Relaxed structures from a DFT study of B on C's site at the Frank partial of interstitial type in C (Fd-3m)

They can include metastable forms and reference structures, such as a clean host or a free molecule. Learned potentials proposed many of the starting structures, and made any amorphous part.

The defect in the dipole's cell (BC623, net moment 1 μB), relaxed in r2SCAN:
624
Lattice="13.1884 -13.3421 0.0001 13.2961 13.3421 0.0001 0 0 10.0687" pbc="T T T"
C 16.676 -8.151 0.005
C 16.702 -6.623 0.03
C 12.284 -6.46 0.007
C 9.33 -6.07 0.001
C 13.761 -5.959 0.023
C 9.313 -4.505 0.026
C 13.77 -4.419 0.05
C 10.791 -3.915 0.046
C 15.319 3.923 0.046
C 16.798 4.51 0.027
C 12.347 5.966 0.023
C 16.78 6.079 0.001
C 13.824 6.468 0.007
C 9.405 6.63 0.031
C 9.431 8.159 0.005
C 18.186 -6.251 0.053
C 18.209 -4.685 0.07
C 19.686 -4.321 0.072
C 15.264 -3.951 0.067
C 19.735 -2.738 0.092
C 15.284 -2.388 0.098
C 10.782 -2.345 0.079
C 7.78 -1.945 0.083
C 16.782 -1.924 0.128
C 12.289 -1.816 0.088
C 12.302 -0.249 0.114
C 13.806 0.257 0.115
C 13.821 1.825 0.088
C 9.319 1.925 0.128
B 18.338 1.944 0.082
C 10.82 2.391 0.098
C 15.33 2.353 0.079
C 6.37 2.743 0.092
C 10.841 3.956 0.067
C 6.423 4.326 0.072
C 12.337 4.425 0.05
C 7.898 4.692 0.07
C 7.922 6.257 0.053
C 16.781 -0.313 0.196
C 9.327 0.307 0.192
C 7.852 -0.162 0.295
C 18.251 0.14 0.306
C 5.332 -0.902 1.007
C 20.77 0.916 1.007
C 23.571 -1.251 1.144
C 3.877 -0.723 1.072
C 22.236 -0.704 1.095
C 3.867 0.714 1.094
C 22.226 0.733 1.074
C 2.533 1.26 1.143
C 12.996 -12.576 1.157
C 15.849 -10.582 1.205
C 11.587 -10.527 1.189
C 13.009 -10.006 1.204
C 8.637 -8.696 1.218
C 13.014 -8.492 1.233
C 10.092 -8.066 1.231
C 14.476 -8.011 1.248
C 7.135 -6.305 1.24
C 7.116 -4.749 1.244
C 4.121 -3.136 1.189
C 21.949 -3.108 1.225
C 23.445 -2.751 1.205
C 5.55 -2.39 1.182
C 24.911 1.278 1.151
C 20.565 2.409 1.178
C 4.157 3.116 1.225
C 21.992 3.147 1.194
C 18.994 4.757 1.242
C 18.974 6.315 1.24
C 11.631 8.019 1.248
C 16.016 8.077 1.23
C 13.093 8.501 1.233
C 17.473 8.707 1.217
C 13.098 10.015 1.204
C 14.52 10.537 1.189
C 14.49 12.073 1.15
C 13.108 12.585 1.157
C 17.394 -8.724 1.261
C 18.911 -6.848 1.312
C 10.073 -6.536 1.255
C 14.492 -6.488 1.276
C 15.977 -6.056 1.294
C 11.543 -5.963 1.271
C 20.409 -4.932 1.31
C 15.998 -4.506 1.32
C 11.537 -4.416 1.299
C 17.488 -4.091 1.338
C 8.566 -4.036 1.289
C 13.029 -3.894 1.314
C 8.534 -2.418 1.331
C 13.035 -2.339 1.342
C 10.034 -1.831 1.348
C 13.071 2.346 1.342
C 13.079 3.902 1.314
C 17.539 4.044 1.295
C 8.619 4.095 1.338
C 14.571 4.424 1.299
C 10.108 4.512 1.32
C 5.698 4.937 1.31
C 14.565 5.971 1.271
C 10.13 6.063 1.294
C 11.615 6.496 1.276
C 16.036 6.545 1.255
C 7.197 6.854 1.312
C 8.713 8.731 1.261
C 17.521 -2.497 1.377
C 19.021 -2.097 1.426
C 14.543 -1.843 1.358
C 14.55 -0.269 1.383
C 10.061 -0.233 1.413
C 16.046 0.238 1.414
C 11.557 0.276 1.382
C 11.563 1.849 1.358
C 16.072 1.844 1.359
C 7.086 2.097 1.422
C 17.552 2.428 1.366
C 8.583 2.502 1.376
C 18.978 -0.442 1.662
C 7.121 0.435 1.665
C 5.733 -0.067 2.156
C 20.369 0.076 2.155
C 21.467 -1.038 2.343
C 4.637 1.048 2.342
C 13.672 -12.064 2.419
C 3.356 -2.73 2.434
C 3.25 -1.242 2.362
C 1.86 -0.753 2.396
C 24.25 -0.748 2.404
C 1.854 0.757 2.404
C 24.244 0.763 2.397
C 22.854 1.253 2.363
C 22.754 2.741 2.436
C 12.433 12.073 2.419
C 13.713 -10.525 2.457
C 10.868 -10.032 2.455
C 15.156 -10.045 2.47
C 10.838 -8.528 2.483
C 15.193 -8.545 2.501
C 16.676 -8.151 2.522
C 12.287 -7.985 2.497
C 7.868 -6.74 2.499
C 16.702 -6.623 2.548
C 12.284 -6.46 2.524
C 9.329 -6.071 2.518
C 13.761 -5.958 2.54
C 9.312 -4.506 2.544
C 6.38 -4.32 2.49
C 6.322 -2.761 2.477
C 21.243 -2.513 2.478
C 4.864 2.52 2.477
C 19.784 2.774 2.476
C 19.728 4.332 2.489
C 16.795 4.52 2.545
C 21.188 5.065 2.484
C 12.346 5.966 2.54
C 16.778 6.084 2.52
C 13.824 6.469 2.524
C 9.405 6.63 2.548
C 18.24 6.751 2.499
C 13.821 7.995 2.497
C 9.431 8.159 2.522
C 18.217 8.289 2.484
C 15.27 8.538 2.483
C 10.914 8.553 2.501
C 15.241 10.042 2.453
C 10.95 10.054 2.47
C 12.394 10.534 2.456
C 18.185 -6.251 2.57
C 18.209 -4.686 2.587
C 13.77 -4.418 2.567
C 19.686 -4.322 2.59
C 10.79 -3.916 2.563
C 15.266 -3.95 2.585
C 19.736 -2.74 2.61
C 15.286 -2.384 2.615
C 10.781 -2.346 2.596
C 7.78 -1.945 2.6
C 16.787 -1.92 2.645
C 12.288 -1.817 2.605
C 12.301 -0.25 2.632
C 13.804 0.257 2.632
C 13.815 1.825 2.608
C 9.318 1.925 2.645
C 18.315 1.968 2.609
C 10.819 2.391 2.615
C 15.318 2.351 2.6
C 6.37 2.743 2.609
C 15.316 3.925 2.564
C 10.841 3.957 2.584
C 6.423 4.325 2.59
C 12.336 4.426 2.567
C 7.898 4.692 2.587
C 7.922 6.257 2.57
C 16.778 -0.301 2.71
C 9.327 0.307 2.709
C 7.852 -0.162 2.812
C 18.253 0.16 2.813
C 5.332 -0.902 3.524
C 20.771 0.911 3.523
C 3.877 -0.722 3.589
C 22.236 -0.704 3.612
C 3.867 0.714 3.612
C 22.226 0.733 3.59
C 12.996 -12.576 3.674
C 15.849 -10.583 3.722
C 11.588 -10.527 3.707
C 13.009 -10.006 3.721
C 8.635 -8.697 3.734
C 13.015 -8.492 3.75
C 10.092 -8.067 3.748
C 4.121 -3.136 3.706
C 21.949 -3.108 3.742
C 23.445 -2.751 3.722
C 5.55 -2.39 3.699
C 23.571 -1.251 3.661
C 2.533 1.26 3.66
C 24.911 1.278 3.668
C 20.555 2.401 3.697
C 4.157 3.116 3.742
C 21.986 3.146 3.707
C 16.016 8.078 3.748
C 13.092 8.501 3.75
C 17.472 8.708 3.735
C 13.098 10.016 3.721
C 14.52 10.537 3.706
C 14.49 12.073 3.668
C 13.108 12.585 3.674
C 17.395 -8.724 3.778
C 14.476 -8.011 3.765
C 18.911 -6.849 3.829
C 10.072 -6.536 3.772
C 14.492 -6.488 3.793
C 7.135 -6.305 3.757
C 15.978 -6.056 3.811
C 11.543 -5.963 3.788
C 20.41 -4.932 3.827
C 7.116 -4.749 3.761
C 15.999 -4.505 3.837
C 11.537 -4.416 3.816
C 8.566 -4.036 3.806
C 13.029 -3.894 3.831
C 8.534 -2.418 3.848
C 13.077 3.902 3.831
C 17.541 4.049 3.807
C 14.57 4.425 3.816
C 10.108 4.512 3.837
C 18.992 4.76 3.761
C 5.698 4.937 3.827
C 14.564 5.972 3.788
C 10.13 6.063 3.811
C 18.974 6.317 3.757
C 11.615 6.496 3.793
C 16.035 6.548 3.773
C 7.196 6.854 3.83
C 11.631 8.019 3.765
C 8.713 8.732 3.778
C 17.488 -4.089 3.855
C 17.523 -2.495 3.894
C 13.035 -2.339 3.859
C 19.021 -2.093 3.94
C 10.034 -1.831 3.865
C 14.543 -1.842 3.875
C 14.548 -0.268 3.9
C 10.06 -0.233 3.93
C 16.045 0.24 3.931
C 11.556 0.276 3.9
C 11.561 1.849 3.876
C 16.071 1.84 3.867
C 7.086 2.097 3.939
C 13.068 2.346 3.86
C 17.574 2.426 3.857
C 8.583 2.502 3.893
C 8.619 4.095 3.855
C 18.982 -0.429 4.182
C 7.121 0.435 4.183
C 5.733 -0.067 4.673
C 20.371 0.077 4.674
C 13.672 -12.064 4.936
C 3.25 -1.242 4.879
C 21.467 -1.038 4.86
C 1.86 -0.753 4.913
C 24.25 -0.747 4.922
C 1.854 0.757 4.921
C 24.244 0.763 4.914
C 4.637 1.048 4.86
C 22.854 1.252 4.88
C 12.433 12.073 4.936
C 13.713 -10.525 4.974
C 10.866 -10.032 4.971
C 15.156 -10.045 4.987
C 10.837 -8.528 5
C 15.193 -8.545 5.018
C 16.676 -8.151 5.039
C 12.287 -7.986 5.014
C 7.868 -6.74 5.016
C 12.284 -6.46 5.041
C 9.329 -6.071 5.035
C 6.38 -4.32 5.007
C 6.322 -2.761 4.995
C 3.356 -2.73 4.951
C 21.242 -2.512 4.995
C 4.864 2.52 4.994
C 22.75 2.74 4.951
C 19.784 2.773 4.994
C 19.728 4.332 5.007
C 21.187 5.064 5.001
C 16.778 6.084 5.035
C 13.823 6.469 5.041
C 18.24 6.752 5.016
C 13.82 7.995 5.014
C 9.431 8.159 5.039
C 18.217 8.289 5.001
C 15.27 8.539 5
C 10.914 8.553 5.018
C 15.241 10.043 4.971
C 10.95 10.054 4.987
C 12.394 10.534 4.974
C 16.703 -6.623 5.065
C 18.185 -6.251 5.087
C 13.761 -5.958 5.057
C 18.209 -4.686 5.104
C 9.312 -4.506 5.061
C 13.771 -4.418 5.084
C 19.685 -4.32 5.107
C 10.79 -3.916 5.08
C 15.266 -3.949 5.102
C 19.736 -2.737 5.127
C 15.286 -2.384 5.133
C 10.781 -2.346 5.114
C 7.78 -1.945 5.117
C 12.288 -1.816 5.122
C 12.3 -0.249 5.149
C 13.804 0.257 5.149
C 13.816 1.824 5.122
C 18.324 1.96 5.116
C 10.818 2.391 5.133
C 15.324 2.353 5.114
C 6.37 2.744 5.127
C 15.316 3.925 5.08
C 10.84 3.957 5.102
C 6.423 4.325 5.107
C 12.335 4.426 5.084
C 16.796 4.518 5.061
C 7.898 4.692 5.104
C 12.346 5.967 5.057
C 7.922 6.257 5.087
C 9.405 6.63 5.065
C 16.788 -1.918 5.162
C 16.778 -0.299 5.227
C 9.326 0.307 5.227
C 9.318 1.925 5.162
C 7.851 -0.162 5.33
C 18.253 0.166 5.331
C 5.332 -0.902 6.041
C 20.771 0.912 6.043
C 3.877 -0.722 6.106
C 22.236 -0.704 6.13
C 3.867 0.714 6.129
C 22.226 0.733 6.108
C 12.996 -12.576 6.191
C 15.849 -10.583 6.239
C 11.588 -10.527 6.223
C 13.009 -10.006 6.238
C 4.121 -3.136 6.224
C 23.445 -2.751 6.239
C 5.55 -2.39 6.216
C 23.571 -1.251 6.178
C 2.533 1.26 6.178
C 24.911 1.278 6.185
C 20.556 2.402 6.216
C 21.987 3.147 6.223
C 13.098 10.016 6.238
C 14.52 10.537 6.223
C 14.49 12.073 6.185
C 13.108 12.585 6.191
C 8.635 -8.697 6.251
C 17.395 -8.724 6.295
C 13.015 -8.492 6.267
C 10.092 -8.067 6.264
C 14.476 -8.01 6.282
C 18.911 -6.849 6.347
C 10.072 -6.536 6.289
C 14.492 -6.488 6.31
C 7.135 -6.305 6.275
C 15.978 -6.055 6.328
C 11.543 -5.963 6.305
C 20.409 -4.932 6.344
C 7.116 -4.749 6.278
C 11.537 -4.416 6.333
C 8.566 -4.036 6.323
C 13.029 -3.894 6.348
C 21.949 -3.108 6.26
C 4.157 3.116 6.259
C 13.077 3.902 6.348
C 17.541 4.05 6.322
C 14.57 4.425 6.333
C 18.992 4.761 6.278
C 5.698 4.938 6.344
C 14.564 5.972 6.305
C 10.13 6.063 6.328
C 18.974 6.317 6.274
C 11.615 6.496 6.31
C 16.035 6.548 6.289
C 7.197 6.854 6.346
C 11.631 8.019 6.283
C 16.016 8.078 6.264
C 13.092 8.501 6.267
C 8.713 8.732 6.295
C 17.472 8.708 6.252
C 15.999 -4.505 6.354
C 17.488 -4.089 6.372
C 17.523 -2.495 6.411
C 8.534 -2.418 6.365
C 13.036 -2.339 6.376
C 10.034 -1.831 6.382
C 14.544 -1.842 6.392
C 14.549 -0.268 6.417
C 10.06 -0.233 6.447
C 16.045 0.24 6.448
C 11.556 0.276 6.417
C 11.561 1.849 6.392
C 16.071 1.84 6.381
C 13.068 2.346 6.375
C 17.574 2.428 6.357
C 8.583 2.502 6.411
C 8.619 4.095 6.372
C 10.108 4.512 6.355
C 19.022 -2.092 6.456
C 7.086 2.097 6.457
C 18.982 -0.427 6.702
C 7.121 0.435 6.7
C 5.733 -0.067 7.191
C 20.37 0.079 7.193
C 3.25 -1.242 7.396
C 21.466 -1.038 7.378
C 1.86 -0.753 7.431
C 24.25 -0.747 7.439
C 1.854 0.757 7.439
C 24.244 0.763 7.431
C 4.637 1.048 7.377
C 22.854 1.253 7.397
C 13.672 -12.064 7.454
C 13.713 -10.525 7.491
C 10.868 -10.032 7.486
C 15.156 -10.045 7.504
C 10.838 -8.528 7.516
C 15.193 -8.545 7.535
C 12.287 -7.985 7.531
C 7.869 -6.74 7.533
C 6.38 -4.32 7.525
C 6.322 -2.761 7.512
C 3.356 -2.73 7.469
C 21.242 -2.512 7.512
C 4.864 2.52 7.512
C 22.755 2.741 7.467
C 19.785 2.776 7.512
C 19.729 4.333 7.524
C 21.188 5.065 7.518
C 18.24 6.751 7.533
C 13.821 7.995 7.532
C 18.217 8.289 7.518
C 15.27 8.538 7.517
C 10.914 8.553 7.536
C 15.241 10.042 7.488
C 10.95 10.054 7.504
C 12.394 10.534 7.491
C 12.433 12.073 7.454
C 16.676 -8.151 7.556
C 16.702 -6.623 7.582
C 12.284 -6.46 7.558
C 18.186 -6.251 7.604
C 9.329 -6.071 7.552
C 13.761 -5.958 7.574
C 18.209 -4.686 7.621
C 9.312 -4.506 7.578
C 13.77 -4.418 7.601
C 19.686 -4.321 7.623
C 10.791 -3.915 7.597
C 15.266 -3.95 7.619
C 19.735 -2.739 7.645
C 15.286 -2.384 7.65
C 10.781 -2.345 7.631
C 7.78 -1.945 7.634
C 12.288 -1.816 7.639
C 13.815 1.825 7.637
C 18.316 1.971 7.624
C 10.819 2.391 7.65
C 15.318 2.352 7.628
C 6.37 2.743 7.644
C 15.316 3.925 7.596
C 10.841 3.957 7.619
C 6.423 4.326 7.624
C 12.336 4.426 7.602
C 16.795 4.521 7.576
C 7.898 4.692 7.622
C 12.346 5.966 7.574
C 16.778 6.084 7.55
C 7.922 6.257 7.604
C 13.824 6.469 7.559
C 9.405 6.63 7.582
C 9.431 8.159 7.557
C 16.788 -1.919 7.679
C 16.778 -0.299 7.745
C 12.301 -0.25 7.666
C 9.327 0.307 7.744
C 13.804 0.257 7.666
C 9.318 1.925 7.679
C 7.852 -0.162 7.847
C 18.25 0.164 7.849
C 5.332 -0.902 8.559
C 3.877 -0.723 8.624
C 22.236 -0.704 8.647
C 3.867 0.714 8.646
C 22.226 0.733 8.625
C 20.772 0.917 8.561
C 12.996 -12.576 8.709
C 11.587 -10.527 8.74
C 4.121 -3.136 8.741
C 5.55 -2.39 8.733
C 23.571 -1.251 8.695
C 2.533 1.26 8.695
C 24.911 1.278 8.703
C 20.57 2.412 8.733
C 21.992 3.148 8.735
C 14.52 10.537 8.74
C 14.49 12.073 8.702
C 13.108 12.585 8.708
C 15.849 -10.582 8.756
C 13.009 -10.006 8.755
C 8.638 -8.696 8.768
C 17.394 -8.724 8.813
C 13.014 -8.492 8.784
C 10.092 -8.066 8.781
C 14.476 -8.011 8.799
C 10.073 -6.536 8.806
C 14.492 -6.488 8.827
C 7.135 -6.304 8.792
C 15.978 -6.056 8.845
C 11.543 -5.962 8.822
C 7.116 -4.749 8.795
C 11.537 -4.416 8.85
C 8.566 -4.036 8.84
C 21.949 -3.108 8.777
C 23.445 -2.751 8.756
C 4.157 3.116 8.776
C 17.538 4.044 8.833
C 18.994 4.759 8.795
C 14.565 5.971 8.823
C 10.13 6.063 8.845
C 18.974 6.315 8.791
C 11.615 6.496 8.828
C 16.036 6.545 8.807
C 11.631 8.019 8.8
C 16.016 8.077 8.782
C 13.093 8.501 8.784
C 8.713 8.732 8.813
C 17.473 8.707 8.769
C 13.098 10.015 8.755
C 18.911 -6.848 8.864
C 20.409 -4.931 8.861
C 15.998 -4.505 8.872
C 17.488 -4.09 8.889
C 13.029 -3.894 8.865
C 17.523 -2.495 8.927
C 8.534 -2.418 8.882
C 13.036 -2.339 8.893
C 10.034 -1.831 8.9
C 14.543 -1.843 8.91
C 14.551 -0.268 8.934
C 11.557 0.276 8.934
C 11.563 1.849 8.91
C 16.072 1.845 8.89
C 13.071 2.346 8.893
C 17.555 2.436 8.851
C 8.583 2.502 8.928
C 13.079 3.902 8.865
C 8.619 4.095 8.89
C 14.571 4.424 8.85
C 10.108 4.512 8.872
C 5.698 4.937 8.861
C 7.197 6.854 8.864
C 19.025 -2.098 8.968
C 10.061 -0.233 8.964
C 16.046 0.239 8.966
C 7.086 2.097 8.974
C 18.98 -0.431 9.224
C 7.121 0.435 9.217
C 5.733 -0.067 9.708
C 20.369 0.079 9.71
C 3.25 -1.242 9.913
C 21.466 -1.037 9.895
C 1.86 -0.753 9.948
C 24.244 0.763 9.949
C 4.637 1.048 9.894
C 22.854 1.253 9.914
C 13.672 -12.064 9.971
C 13.712 -10.525 10.008
C 10.866 -10.032 10.005
C 15.156 -10.045 10.021
C 10.837 -8.528 10.034
C 12.287 -7.986 10.049
C 6.38 -4.32 10.042
C 6.322 -2.761 10.029
C 3.356 -2.73 9.986
C 21.243 -2.512 10.029
C 24.249 -0.747 9.956
C 1.854 0.757 9.956
C 4.864 2.52 10.029
C 22.752 2.741 9.985
C 19.81 2.795 10.022
C 19.743 4.335 10.039
C 21.189 5.07 10.035
C 13.821 7.994 10.049
C 18.217 8.288 10.036
C 15.27 8.537 10.034
C 15.241 10.042 10.005
C 10.95 10.053 10.021
C 12.394 10.534 10.008
C 12.432 12.073 9.971
C 15.193 -8.545 10.053
C 7.872 -6.738 10.05
C 18.24 6.749 10.05
C 10.914 8.553 10.053
